Relaxed point defects in LaNi2ZnAl4 (Immm)

Each is one defect in a periodic cell, named by the atoms that it adds and removes. Nearby atoms may have rearranged, and its site needn't be the most stable one. Unless it was free, the lattice is the bulk crystal's, which may come from another functional.

One interstitial Ar atom (Al32ArLa8Ni16Zn8), relaxed in r2SCAN with the lattice free:
65
Lattice="-8.0349 7.038 0 0 -7.038 9.8257 16.0698 -14.076 19.6513" pbc="T T T"
Al -6.026 4.851 1.554
Ni -1.987 0.027 2.576
Al -0.005 -1.318 3.281
Al -4.004 1.338 3.326
La -6.026 3.437 4.702
Zn -2.009 0.017 4.913
Al -0.097 -1.284 6.438
Al -4.036 1.337 6.484
Ni -2.031 0.027 7.249
Ni -0.014 -3.501 7.46
Al 2.009 -2.291 7.461
Al 2.009 -4.796 8.239
Al -1.987 -2.162 8.249
La 0.007 -7.02 9.826
La 4.01 -7.02 9.826
Zn -0.195 -3.692 9.826
Zn 4.212 -3.692 9.826
Zn -3.97 -3.468 9.826
Al 2.009 -4.796 11.412
Al -1.987 -2.162 11.402
Al -1.997 -4.8 11.511
Ni -4.017 -3.515 12.143
Ni -0.014 -3.501 12.192
Al 2.009 -2.291 12.19
Ni 2.009 -7.015 12.342
Ni 6.004 -7.011 12.402
Al 4.023 -8.356 13.107
Al 7.938 -8.322 13.213
Al 0.018 -5.701 13.167
Al 3.999 -5.701 13.167
Zn 2.009 -7.064 14.655
Zn 6.026 -7.021 14.738
La -2.009 -3.53 14.738
La 10.044 -10.639 14.949
Al 4.114 -8.322 16.264
Al -0.013 -5.7 16.325
Al 4.031 -5.7 16.325
Al 8.03 -8.356 16.37
Ni 2.009 -6.965 16.938
Ni 6.048 -7.011 17.075
Ni 8.034 -10.553 17.334
Ni 4.031 -10.539 17.285
Al 6.014 -11.838 17.965
Al 10.044 -11.889 18.092
Al 6.005 -9.2 18.075
Al 10.044 -9.225 18.097
La 7.878 -13.832 19.651
La 12.209 -13.832 19.651
Zn 7.987 -10.506 19.651
Ar 2.009 -8.661 19.651
Al 10.044 -11.889 21.211
Al 6.005 -9.2 21.228
Al 6.014 -11.838 21.337
Ni 8.034 -10.553 21.968
Ni 4.031 -10.539 22.017
Ni 10.044 -14.003 22.364
Al 12.149 -15.36 23.039
Al 8.022 -12.737 22.977
Zn 10.044 -14.102 24.648
La 6.026 -10.568 24.564
Al 8.053 -12.739 26.136
Al 12.057 -15.394 26.196
Ni 10.044 -14.053 26.961
Ni 12.053 -17.591 27.16
Al 14.073 -18.876 27.791
